Relaxed structures: amorphous SiO2/HfO2 with an oxide layer of 75% Nd and 25% Nb

Each slab has the added oxide between SiO2 below and HfO2 above. Learned potentials melted, quenched and relaxed it. DFT then relaxed only its middle, for up to 12 steps.

A slab (Hf24Nb2Nd6O110Si24), relaxed in r2SCAN:
166
Lattice="10.5 0 0 0 10.5 0 0 0 30" pbc="T T F"
O 3.967 4.629 5.475
O 3.258 1.998 5.71
O 1.226 3.705 5.766
O 4.621 7.228 5.808
Si 2.859 3.557 6.07
O 6.643 5.344 6.138
Si 5.016 5.669 6.222
O 9.648 1.973 6.538
O 9.304 4.615 6.518
O 6.356 9.007 6.472
O 3.869 9.921 6.527
O 8.404 7.239 6.576
Si 10.417 3.417 6.748
Si 4.815 8.59 6.742
O 8.76 9.915 6.699
Si 8.084 5.656 6.902
Si 3.644 0.997 6.957
Si 7.81 8.662 7.104
Si 8.967 0.831 7.487
O 5.014 1.647 7.545
O 2.965 3.715 7.681
O 4.716 5.544 7.8
O 7.546 1.38 8.045
O 2.458 1.23 8.099
O 0.539 3.223 8.267
O 4.599 8.04 8.271
O 8.011 5.58 8.531
O 2.336 6.853 8.455
Si 2.073 2.758 8.633
Si 6.07 1.26 8.692
Si 3.93 6.607 8.697
O 7.625 8.585 8.737
O 9.85 0.458 8.781
O 5.637 10.237 9.061
O 10.43 6.488 9.255
O 0.984 8.976 9.347
Si 1.243 7.385 9.545
O 5.777 2.398 9.849
Si 9.014 5.99 9.824
Si 6.415 8.961 9.768
Si 0.194 10.195 9.964
O 2.373 2.843 10.16
O 3.974 6.01 10.192
O 5.89 7.552 10.363
O 9.359 4.75 10.819
O 1.316 0.397 10.906
O 8.489 7.177 10.852
O 9.651 9.608 11.04
O 6.127 4.886 11.09
Si 5.255 6.276 11.12
O 1.666 7.199 11.064
Si 5.609 3.321 11.189
O 7.102 9.505 11.185
Si 8.487 8.65 11.536
Si 2.495 3.147 11.726
O 4.101 3.503 11.825
O 1.265 4.169 12.037
O 3.891 10.438 12.02
Si 2.346 0.339 12.184
O 6.558 2.465 12.211
Si 10.113 4.362 12.224
O 4.784 6.75 12.583
O 2.241 1.887 12.693
O 9.314 2.988 12.664
O 8.637 8.551 13.127
Nd 1.338 7.199 13.189
Si 7.807 2.748 13.289
O 10.099 5.501 13.37
O 1.7 9.851 13.414
Nd 5.711 0.092 13.493
O 7.711 1.344 14.111
O 7.393 4.031 14.114
Si 4.878 7.412 14.069
O 3.48 8.287 14.274
O 6.122 8.413 14.266
O 3.645 0.44 14.809
O 2.123 5.757 14.753
Si 2.661 9.665 14.776
Nb 8.755 8.187 15.023
O 3.92 3.189 15.078
O 4.866 6.153 15.072
O 0.003 7.692 15.066
Nb 3.386 4.789 15.761
Nd 10.405 5.307 15.848
O 8.28 6.589 15.8
Nd 6.732 4.941 15.986
O 5.822 0.317 16.089
O 1.943 9.397 16.164
O 8.674 9.526 16.251
Hf 4.323 1.569 16.444
Nd 7.867 1.439 16.5
O 8.849 3.73 16.652
O 1.856 4.063 16.671
O 5.869 2.84 16.786
O 4.402 5.051 17.354
O 3.6 0.256 17.881
Nd 5.537 9.218 18.107
Hf 1.882 9.29 18.226
O 7.518 0.003 18.318
O 0.127 5.166 18.318
O 0.265 7.894 18.326
O 3.509 7.973 18.32
O 0.107 10.44 18.27
O 3.669 2.723 18.381
O 7.181 5.056 18.366
O 7.409 7.811 18.372
O 0.164 2.605 18.523
O 7.334 2.568 18.678
Hf 1.785 3.799 18.686
Hf 5.535 3.789 18.744
Hf 9.034 9.142 18.701
Hf 8.962 3.914 18.795
O 2.179 5.411 19.778
O 2.037 0.054 19.919
O 5.423 0.169 19.895
Hf 3.698 1.239 19.905
O 5.269 5.415 19.932
Hf 7.167 6.53 19.896
Hf 0.255 6.584 19.897
Hf 7.269 1.128 20.04
Hf 0.218 1.167 19.964
Hf 3.712 6.803 19.966
O 8.946 5.413 20.173
O 9.021 0.015 20.284
O 1.98 2.593 20.392
O 5.407 2.641 20.417
O 1.918 7.865 20.432
O 5.492 7.892 20.358
O 9.052 7.894 20.369
O 9.038 2.591 20.457
O 0.224 1.467 22.067
O 3.729 1.468 22.071
O 7.226 1.47 22.07
O 0.227 6.717 22.067
O 3.729 6.718 22.07
O 7.222 6.718 22.072
O 0.228 3.993 22.262
O 3.73 3.995 22.262
O 7.223 3.996 22.264
O 0.227 9.245 22.262
O 3.729 9.245 22.263
O 7.225 9.246 22.261
Hf 1.979 2.879 22.55
Hf 1.977 8.13 22.548
Hf 5.476 2.878 22.554
Hf 8.976 2.879 22.551
Hf 5.477 8.128 22.552
Hf 8.976 8.13 22.551
Hf 0.228 0.217 23.651
Hf 3.729 0.214 23.654
Hf 7.228 0.215 23.654
Hf 0.228 5.465 23.65
Hf 3.729 5.465 23.653
Hf 7.226 5.464 23.655
O 1.973 1.51 24.024
O 5.481 1.509 24.03
O 8.979 1.509 24.026
O 1.974 6.759 24.02
O 5.477 6.758 24.028
O 8.979 6.756 24.021
O 1.98 4.317 24.077
O 5.475 4.314 24.085
O 8.976 4.315 24.077
O 1.98 9.569 24.075
O 5.478 9.566 24.081
O 8.976 9.567 24.077

A slab (Hf24Nb2Nd6O110Si24), relaxed in r2SCAN:
166
Lattice="10.5 0 0 0 10.5 0 0 0 30" pbc="T T F"
O 2.502 4.258 5.302
O 5.231 5.897 5.524
O 10.445 3.09 5.721
Si 3.899 4.96 5.952
O 7.493 2.953 6.146
O 7.966 6.501 6.181
Si 1.437 3.488 6.315
O 4.702 3.563 6.279
Si 9.06 3.06 6.661
Si 6.396 6.218 6.668
O 0.376 6.528 6.694
O 3.147 6.063 6.924
O 2.119 2.193 6.979
Si 6.14 3.351 7.029
Si 9.309 6.097 7.064
O 9.16 4.525 7.305
O 5.918 7.503 7.524
O 6.425 4.864 7.606
Si 1.668 5.991 7.615
O 9.197 1.808 7.694
O 1.319 4.409 7.675
O 5.834 2.175 8.098
O 3.481 0.656 8.344
O 5.696 10.062 8.263
Si 2.323 1.757 8.532
O 9.209 6.753 8.512
Si 6.169 8.598 8.684
Si 5.029 0.92 8.763
O 7.749 8.847 8.875
O 0.892 1.212 9.053
O 1.892 6.64 9.094
Si 9.854 1.72 9.177
Si 8.761 7.777 9.609
O 2.756 2.796 9.729
O 9.777 3.185 9.917
O 5.417 8.05 9.998
O 10.251 8.225 10.133
O 9.03 0.766 10.194
Si 0.88 7.035 10.317
O 5.164 1.038 10.354
O 0.167 5.604 10.367
O 8.035 6.841 10.753
Si 10.306 4.216 11.032
Si 2.425 2.575 11.314
Si 5.155 7.644 11.524
O 2.086 0.996 11.576
O 1.136 3.548 11.723
O 4.999 6.044 11.734
O 1.562 7.33 11.74
Si 9.105 0.597 11.806
O 6.312 3.705 11.958
O 3.838 8.374 12.074
O 9.252 4.816 12.159
Si 8.415 6.231 12.223
O 7.841 10.167 12.248
O 10.394 10.222 12.2
Nd 5.6 1.684 12.351
O 3.563 2.977 12.369
O 6.315 8.227 12.471
O 9.047 1.966 12.65
Si 5.814 4.998 12.715
Si 1.27 0.295 12.797
Si 2.515 7.97 12.902
O 8.914 7.632 12.97
Si 7.693 8.754 13.077
O 7.157 5.868 13.174
O 2.015 9.463 13.435
O 1.11 1.294 14.03
Nd 2.652 4.488 14.075
O 5.046 4.806 14.123
O 2.627 6.969 14.147
O 4.917 0.223 14.184
Nb 9.557 3.01 14.321
O 0.351 4.257 14.359
O 7.508 9.055 14.64
O 8.049 3.861 14.696
Nb 6.02 10.064 15.5
Nd 2.657 0.403 15.574
O 6.865 1.349 15.721
O 3.042 2.619 15.759
Nd 6.771 5.535 15.823
O 9.768 2.206 16.012
O 4.912 8.669 15.993
O 2.875 5.004 16.313
Nd 9.87 8.15 16.75
Nd 3.16 7.249 16.794
O 1.621 9.339 16.855
Si 3.234 3.603 17.015
O 4.846 0.479 17.062
O 8.54 6.257 17.074
O 8.261 9.688 17.16
Hf 6.31 2.118 17.401
O 5.239 6.132 17.378
O 1.157 1.302 17.505
Si 10.307 2.208 17.52
O 4.757 3.437 17.599
O 7.266 3.866 17.556
O 0.994 6.677 17.641
O 10.313 3.734 18.229
O 9.194 1.519 18.496
O 2.437 3.554 18.457
Hf 8.515 4.935 18.733
O 3.288 8.831 18.757
O 6.502 8.857 18.905
O 10.231 9.248 18.913
Hf 1.603 10.266 18.871
O 6.515 0.977 19.015
O 3.185 6.062 18.985
Hf 4.914 10.151 18.983
Hf 5.043 5.173 19.129
Hf 1.241 5.304 19.055
Hf 8.213 10.163 19.079
O 3.408 0.882 19.457
O 6.943 5.904 19.58
O 9.815 6.208 19.565
O 1.053 1.346 20.154
Hf 2.817 2.623 20.359
Hf 3.166 7.631 20.449
Hf 9.729 2.201 20.51
O 4.52 3.728 20.516
Hf 6.523 7.669 20.483
Hf 10.34 7.884 20.463
O 8.601 3.871 20.563
O 4.851 6.54 20.714
O 1.447 6.618 20.673
O 8.382 8.591 20.713
O 8.61 0.703 20.833
O 1.338 3.925 20.823
O 1.526 9.15 20.774
O 4.876 9.127 20.863
O 3.126 2.692 22.508
O 6.628 2.695 22.506
O 10.128 2.692 22.507
O 3.127 7.942 22.51
O 6.631 7.943 22.509
O 10.13 7.942 22.509
O 3.133 5.219 22.703
O 6.633 5.221 22.701
O 10.134 5.22 22.704
O 3.132 10.468 22.704
O 6.632 10.469 22.701
O 10.132 10.468 22.703
Hf 1.382 4.104 22.993
Hf 4.883 4.105 22.991
Hf 8.383 4.106 22.991
Hf 1.381 9.354 22.995
Hf 4.882 9.356 22.993
Hf 8.382 9.355 22.994
Hf 3.133 1.441 24.092
Hf 6.633 1.442 24.09
Hf 10.133 1.441 24.091
Hf 3.134 6.689 24.094
Hf 6.634 6.69 24.093
Hf 10.134 6.691 24.094
O 1.383 0.293 24.518
O 4.884 0.294 24.516
O 8.382 0.293 24.517
O 1.379 2.734 24.466
O 4.88 2.735 24.462
O 8.38 2.735 24.463
O 1.385 5.542 24.518
O 4.885 5.544 24.517
O 8.384 5.544 24.517
O 1.379 7.984 24.469
O 4.88 7.985 24.465
O 8.382 7.985 24.467

A slab (Hf24Nb2Nd6O110Si24), relaxed in r2SCAN:
166
Lattice="10.5 0 0 0 10.5 0 0 0 29" pbc="T T F"
O 4.016 4.548 5.075
O 9.2 5.596 5.147
O 1.372 5.433 5.194
O 5.059 8.904 5.155
O 6.581 5.103 5.281
O 3.246 7.139 5.254
O 7.426 7.683 5.32
O 5.934 2.507 5.438
O 7.062 10.428 5.393
O 8.515 2.015 5.542
O 2.529 9.743 5.533
O 0.161 3.307 5.715
Si 5.436 4.038 5.746
Si 2.9 5.617 5.662
Si 7.759 6.128 5.729
O 0.315 0.647 5.844
Si 3.629 8.592 5.826
Si 6.535 8.962 5.822
Si 0.003 4.905 5.868
Si 7.073 1.446 5.972
Si 9.963 1.967 6.244
Si 1.467 10.311 6.617
O 2.956 5.472 7.287
O 7.894 6.068 7.34
O 0.84 8.974 7.336
O 5.168 4.098 7.361
O 10.377 5.223 7.467
O 3.792 8.636 7.462
O 6.391 8.9 7.46
O 7.075 1.338 7.591
O 2.117 0.875 7.691
O 5.305 6.587 7.821
O 9.82 1.981 7.864
Si 4.356 5.309 8.086
O 4.625 1.343 8.17
Si 5.158 8.145 8.203
Si 9.157 5.873 8.319
O 9.639 7.354 8.73
Si 10.459 8.726 8.693
O 9.398 9.963 8.706
Si 6.068 1.578 8.821
Si 3.162 1.155 8.894
Si 9.827 0.967 9.16
O 6.145 3 9.657
O 4.358 5.062 9.657
O 8.833 5.052 9.681
O 5.081 8.3 9.783
O 3.078 2.465 9.881
O 2.986 10.416 9.922
O 6.168 0.434 9.958
O 0.905 8.692 10.01
O 0.644 0.767 10.08
O 8.612 1.577 10.065
Si 5.402 4.17 10.506
Si 1.637 9.943 10.771
Si 8.275 4.948 11.188
O 6.622 5.058 11.157
Si 4.618 8.402 11.317
Si 5.765 0.522 11.516
Si 3.435 2.486 11.5
Si 8.406 1.864 11.619
O 3.06 8.746 11.624
O 8.697 3.483 11.826
O 4.524 3.691 11.75
O 4.355 1.186 11.858
O 5.672 9.49 12.043
O 6.981 1.367 12.219
O 8.56 6.145 12.217
O 4.881 7.053 12.165
O 1.089 10.109 12.33
O 2.176 2.648 12.403
O 9.545 1.176 12.508
Hf 6.415 6.185 13.29
Si 10.322 10.397 13.339
Nd 0.301 2.992 13.492
O 9.2 9.255 13.528
Nd 3.034 7.902 13.844
O 0.114 5.257 13.942
Hf 9.64 7.066 13.908
O 6.768 4.479 14.072
O 0.883 7.889 14.122
O 7.534 7.444 14.24
O 0.241 0.733 14.667
O 4.979 6.646 14.731
O 4.402 9.561 14.826
Nd 6.998 9.642 14.917
O 5.094 2.303 15.223
O 7.72 1.199 15.338
Hf 6.958 3.023 15.429
O 9.218 3.344 15.393
O 1.691 3.417 15.394
O 9.401 6.458 15.888
Hf 0.254 4.815 15.999
Hf 3.46 2.866 16.149
O 4.516 4.63 16.407
O 3.399 7.798 16.441
Nb 4.786 6.394 16.607
Nd 9.608 1.446 16.71
Nb 4.006 9.787 16.66
O 3.122 0.944 16.767
O 1.539 6.057 16.835
O 8.307 9.243 16.76
O 6.51 6.794 17.322
O 5.743 9.782 17.277
O 6.909 3.301 17.41
Hf 8.692 7.452 17.402
O 10.335 3.777 17.717
O 0.027 8.176 17.958
O 3.221 3.076 18.139
Hf 1.971 7.451 18.228
O 3.005 9.344 18.241
O 3.959 6.246 18.549
O 0.491 0.648 18.565
O 7.916 0.937 18.812
O 8.715 6.096 18.986
Hf 6.773 2.558 19.185
Nd 2.744 1.006 19.279
Hf 6.523 9.954 19.268
Hf 3.083 4.57 19.437
Hf 10.137 4.68 19.431
Hf 10.219 9.6 19.427
O 5.315 1.058 19.456
O 1.418 5.896 19.451
Nd 6.329 6.244 19.673
O 8.311 8.816 19.791
O 5.1 3.91 19.91
O 5.383 8.416 19.923
O 1.464 3.377 20.01
O 8.44 3.507 19.965
O 1.373 8.726 20.009
O 3.222 4.801 21.571
O 6.724 4.802 21.57
O 10.223 4.801 21.569
O 3.221 10.053 21.582
O 6.724 10.052 21.58
O 10.221 10.053 21.585
O 3.223 2.272 21.769
O 6.72 2.273 21.77
O 10.221 2.274 21.771
O 3.222 7.527 21.774
O 6.721 7.526 21.774
O 10.222 7.526 21.775
Hf 1.472 3.387 22.051
Hf 4.971 3.386 22.054
Hf 8.47 3.388 22.052
Hf 1.472 8.641 22.067
Hf 4.973 8.639 22.064
Hf 8.472 8.64 22.065
Hf 3.222 0.804 23.164
Hf 6.721 0.801 23.163
Hf 10.22 0.805 23.166
Hf 3.221 6.048 23.157
Hf 6.721 6.049 23.157
Hf 10.221 6.048 23.157
O 1.471 4.753 23.526
O 4.973 4.753 23.527
O 8.474 4.754 23.527
O 1.473 10.007 23.541
O 4.976 10.005 23.538
O 8.47 10.007 23.541
O 1.472 1.949 23.581
O 4.97 1.947 23.585
O 8.469 1.949 23.582
O 1.472 7.193 23.585
O 4.97 7.193 23.586
O 8.469 7.194 23.585

A slab (Hf24Nb2Nd6O110Si24), relaxed in r2SCAN:
166
Lattice="10.5 0 0 0 10.5 0 0 0 30" pbc="T T F"
O 6.726 3.791 5.34
O 4.233 2.712 5.409
O 1.91 1.123 5.799
O 9.252 4.657 5.836
Si 5.255 3.833 6.025
O 4.84 5.424 6.003
O 0.233 6.815 6.153
O 0.331 9.541 6.175
Si 3.357 1.663 6.326
Si 7.985 3.82 6.367
O 4.16 0.255 6.553
O 8.543 8.26 6.628
O 8.288 2.269 6.686
Si 10.364 5.351 6.791
Si 10.164 8.204 6.788
Si 1.011 0.326 6.9
O 1.026 4.237 6.934
O 6.202 9.382 7.027
O 4.175 7.852 7.159
Si 4.406 6.244 7.369
Si 4.647 9.438 7.407
O 10.489 1.35 7.606
O 2.946 2.609 7.607
O 5.408 3.419 7.621
Si 7.622 9.087 7.681
O 7.623 4.59 7.758
O 3.037 5.492 7.76
Si 8.918 1.454 7.924
Si 2.288 4.052 7.935
O 8.337 10.475 8.018
O 1.908 10.267 8.125
O 9.9 5.67 8.323
O 10.433 8.205 8.402
Si 6.268 4.406 8.611
O 5.475 5.844 8.578
O 4.267 9.809 8.948
O 7.386 8.302 9.066
O 8.599 2.178 9.322
Si 10.288 6.881 9.329
O 1.983 3.829 9.469
Si 2.647 10.226 9.548
O 6.711 3.823 10.04
O 2.354 1.228 10.211
O 0.82 6.095 10.42
Si 8.178 3.196 10.489
O 9.232 7.35 10.485
Si 7.719 7.904 10.596
O 2.374 9.119 10.615
Si 2.244 2.795 10.682
O 9.266 4.353 10.774
O 6.784 6.655 11.086
O 3.738 2.956 11.303
Si 0.166 4.869 11.475
O 7.385 9.145 11.536
Nd 5.384 10.053 11.598
O 1.11 3.49 11.654
O 4.491 5.429 11.714
O 7.996 2.278 11.789
O 4.575 7.972 12.014
Si 5.514 6.662 12.113
Si 4.471 3.94 12.348
Nd 2.077 7.554 12.445
O 5.92 3.395 12.702
O 10.43 5.634 12.853
Si 7.19 2.48 13.198
O 4.322 0.029 13.482
O 6.638 0.986 13.538
O 6.056 6.395 13.602
O 1.853 9.444 13.584
O 3.606 4.011 13.713
O 2.362 1.56 14.069
Si 2.844 0.003 14.181
Nd 8.191 5.569 14.244
O 7.952 3.264 14.339
O 2.443 6.616 14.446
Si 3.168 2.805 14.751
Nb 5.683 0.464 15.194
O 4.561 2.273 15.368
Nd 4.436 6.092 15.401
O 6.24 9.266 15.388
O 2.059 3.535 15.657
O 9.071 7.059 15.662
O 3.449 10.267 15.748
O 6.765 5.293 16.02
Nd 0.735 6.593 16.106
O 6.711 1.423 16.341
O 1.518 8.599 16.52
O 4.15 7.926 16.811
O 0.172 1.291 16.949
Hf 6.306 3.45 16.855
O 10.288 4.436 16.933
O 4.477 4.477 16.937
Si 2.976 9.1 16.866
Nd 7.178 7.839 17.017
Nb 0.927 2.968 17.113
O 7.836 3.485 18.173
O 8.59 9.461 18.179
O 2.349 3.216 18.34
O 3.125 9.582 18.417
O 0.331 6.424 18.648
O 5.92 9.193 18.573
Hf 9.735 0.721 18.745
O 5.426 2.922 18.655
O 3.04 6.28 18.714
O 5.631 6.313 18.72
O 8.307 6.456 18.684
O 0.456 9.653 18.944
O 10.408 2.771 18.951
Hf 4.161 4.566 18.992
Hf 9.399 4.669 18.981
Hf 4.315 7.937 19.086
Hf 9.631 8.04 19.254
O 8.015 1.079 19.759
Hf 6.775 2.773 20.153
Hf 6.83 9.875 20.198
O 2.765 1.182 20.305
Hf 1.583 2.755 20.307
Hf 1.684 6.281 20.282
Hf 6.914 6.305 20.315
Hf 1.902 9.925 20.317
O 2.772 4.464 20.515
O 8.025 4.531 20.471
O 2.843 8.084 20.513
O 8.062 8.164 20.525
O 0.223 4.67 20.64
O 0.237 0.977 20.667
O 5.494 4.574 20.668
O 5.715 1.03 20.756
O 0.321 7.908 20.819
O 5.517 7.997 20.769
O 1.438 2.797 22.385
O 6.688 2.799 22.385
O 1.436 6.287 22.387
O 6.687 6.289 22.387
O 1.434 9.788 22.383
O 6.684 9.793 22.381
O 4.16 2.789 22.585
O 9.409 2.791 22.579
O 4.158 6.287 22.586
O 9.408 6.29 22.583
O 4.156 9.785 22.579
O 9.407 9.791 22.573
Hf 0.022 1.041 22.865
Hf 5.269 1.037 22.867
Hf 0.024 4.54 22.869
Hf 5.275 4.539 22.873
Hf 0.021 8.04 22.866
Hf 5.27 8.037 22.869
Hf 2.686 2.787 23.972
Hf 7.936 2.789 23.969
Hf 2.684 6.285 23.974
Hf 7.936 6.29 23.972
Hf 2.683 9.783 23.97
Hf 7.935 9.789 23.965
O 1.388 1.041 24.339
O 6.639 1.043 24.338
O 1.391 4.54 24.347
O 6.642 4.543 24.348
O 1.387 8.037 24.342
O 6.64 8.044 24.34
O 3.828 1.032 24.392
O 9.08 1.037 24.39
O 3.834 4.535 24.399
O 9.084 4.538 24.392
O 3.829 8.037 24.397
O 9.08 8.043 24.391

A slab (Hf24Nb2Nd6O110Si24), relaxed in r2SCAN:
166
Lattice="10.5 0 0 0 10.5 0 0 0 30" pbc="T T F"
O 2.177 1.953 5.231
O 4.917 3.121 5.493
O 10.025 1.533 5.649
O 7.594 2.522 5.745
O 1.139 9.95 5.751
O 7.888 10.375 5.878
Si 1.027 1.058 6.009
Si 3.613 2.255 6.004
O 4.228 0.771 6.178
Si 8.544 1.323 6.293
Si 6.32 3.353 6.33
O 6.665 4.953 6.337
O 7.317 7.693 6.275
O 0.892 7.412 6.489
O 9.104 5.886 6.61
O 3.289 8.769 6.629
O 0.946 4.78 6.832
Si 1.653 8.799 6.798
Si 7.544 6.204 6.917
Si 7.343 9.203 6.878
Si 0.102 6.146 7.139
Si 4.272 9.977 7.147
O 3.107 3.1 7.304
O 5.803 9.532 7.269
O 1.308 1.248 7.614
O 6.145 2.661 7.808
Si 2.081 4.221 7.839
O 8.712 1.345 7.938
O 3.034 5.487 8.194
O 8.376 9.32 8.158
O 1.35 9.315 8.339
O 3.615 0.023 8.532
O 7.179 6.339 8.496
Si 2.012 0.276 8.726
O 10.498 6.438 8.719
Si 8.544 0.18 9.062
O 1.308 3.76 9.201
Si 5.878 3.241 9.327
O 5.225 4.702 9.299
Si 3.9 5.59 9.575
O 4.131 7.123 9.883
Si 7.315 7.004 10.016
O 9.781 10.353 10.026
O 7.456 0.727 10.114
O 4.839 2.268 10.116
O 7.309 3.278 10.128
O 6.72 8.53 10.085
Si 10.395 6.875 10.228
O 1.742 0.175 10.367
O 8.86 7.176 10.506
O 0.807 8.191 10.515
Si 1.474 4.403 10.696
O 3.015 4.882 10.775
Si 0.419 9.749 10.949
Si 7.676 2.032 11.127
O 0.522 5.671 11.073
Nd 3.267 8.637 11.203
O 5.076 10.381 11.161
O 6.657 6.2 11.271
Si 4.968 1.499 11.547
Si 6.332 9.332 11.457
O 9.168 2.094 11.73
O 1.003 3.306 11.737
O 6.431 1.909 12.161
O 5.342 8.228 12.234
O 3.744 1.669 12.528
O 0.378 9.539 12.517
O 7.44 9.752 12.474
Si 10.423 2.6 12.686
Si 5.967 6.74 12.667
O 4.757 5.808 13.107
O 2.601 7.727 13.092
O 0.878 1.555 13.472
O 9.688 3.471 13.853
O 6.86 7.142 13.94
Hf 0.934 8.213 14.105
Hf 2.916 2.17 14.318
O 2.644 4.057 14.267
Hf 3.262 5.976 14.427
O 7.095 3.846 14.526
O 8.261 1.305 14.563
O 1.243 6.269 14.6
Nd 7.262 9.58 14.746
Si 8.343 2.929 14.757
O 1.87 9.855 14.929
O 9.495 8.996 14.971
Nd 10.371 0.73 15.408
O 4.492 1.625 15.409
O 9.186 6.104 15.448
O 3.486 7.766 15.749
Nd 6.688 5.67 15.77
O 1.618 2.243 15.96
O 4.393 5.234 15.961
O 9.048 3.104 16.241
Nd 0.466 4.617 16.204
O 0.81 8.009 16.391
O 7.5 7.938 16.488
Nb 9.321 7.568 16.558
Nb 2.51 9.036 16.592
O 7.037 0.264 17.154
Hf 5.336 1.48 17.235
O 3.832 10.289 17.347
O 0.912 0.088 17.413
O 6.205 3.25 17.559
Hf 4.28 4.618 17.908
O 2.44 5.509 17.949
O 9.625 6.051 17.873
Hf 1.791 1.898 17.955
O 3.655 2.665 17.959
O 5.838 5.931 18.138
O 0.328 3.105 18.179
O 9.278 8.873 18.254
Nd 8.415 2.985 18.53
O 2.283 8.58 18.539
O 5.744 8.698 18.869
Hf 7.482 9.748 18.982
Hf 0.438 9.637 19.211
O 5.662 0.739 19.315
Hf 4.004 9.586 19.338
O 9.226 0.732 19.363
O 2.248 0.593 19.541
Hf 2.182 6.437 19.737
Hf 9.33 6.446 19.829
Hf 5.782 6.831 19.866
O 7.94 4.811 19.972
O 4.085 5.029 19.983
O 7.69 7.649 19.969
O 0.485 7.707 19.99
O 0.604 5.111 20.124
O 3.908 7.662 20.181
O 7.599 2.36 20.864
O 0.587 2.34 20.99
O 4.081 2.385 20.986
O 7.503 10.28 21.102
O 0.438 10.279 21.164
O 4.1 10.366 21.206
Hf 5.827 1.381 21.341
Hf 9.351 1.35 21.407
Hf 2.359 1.437 21.461
O 2.328 5.815 21.779
O 5.83 5.814 21.773
O 9.342 5.811 21.778
Hf 0.6 4.277 21.977
Hf 4.099 4.28 21.976
Hf 7.604 4.278 21.976
O 5.838 8.387 22.444
O 2.349 3.292 22.474
O 5.85 3.294 22.473
O 9.348 3.288 22.483
O 2.333 8.385 22.456
O 9.333 8.381 22.458
Hf 0.578 9.484 23.003
Hf 4.08 9.486 22.993
Hf 7.581 9.486 23.004
O 2.338 0.322 23.158
O 5.837 0.322 23.16
O 9.339 0.318 23.176
Hf 2.335 6.717 23.584
Hf 5.836 6.722 23.579
Hf 9.339 6.714 23.586
O 0.59 5.463 23.723
O 4.089 5.467 23.716
O 7.589 5.469 23.714
O 0.585 7.904 24.304
O 4.091 7.908 24.296
O 7.579 7.907 24.304
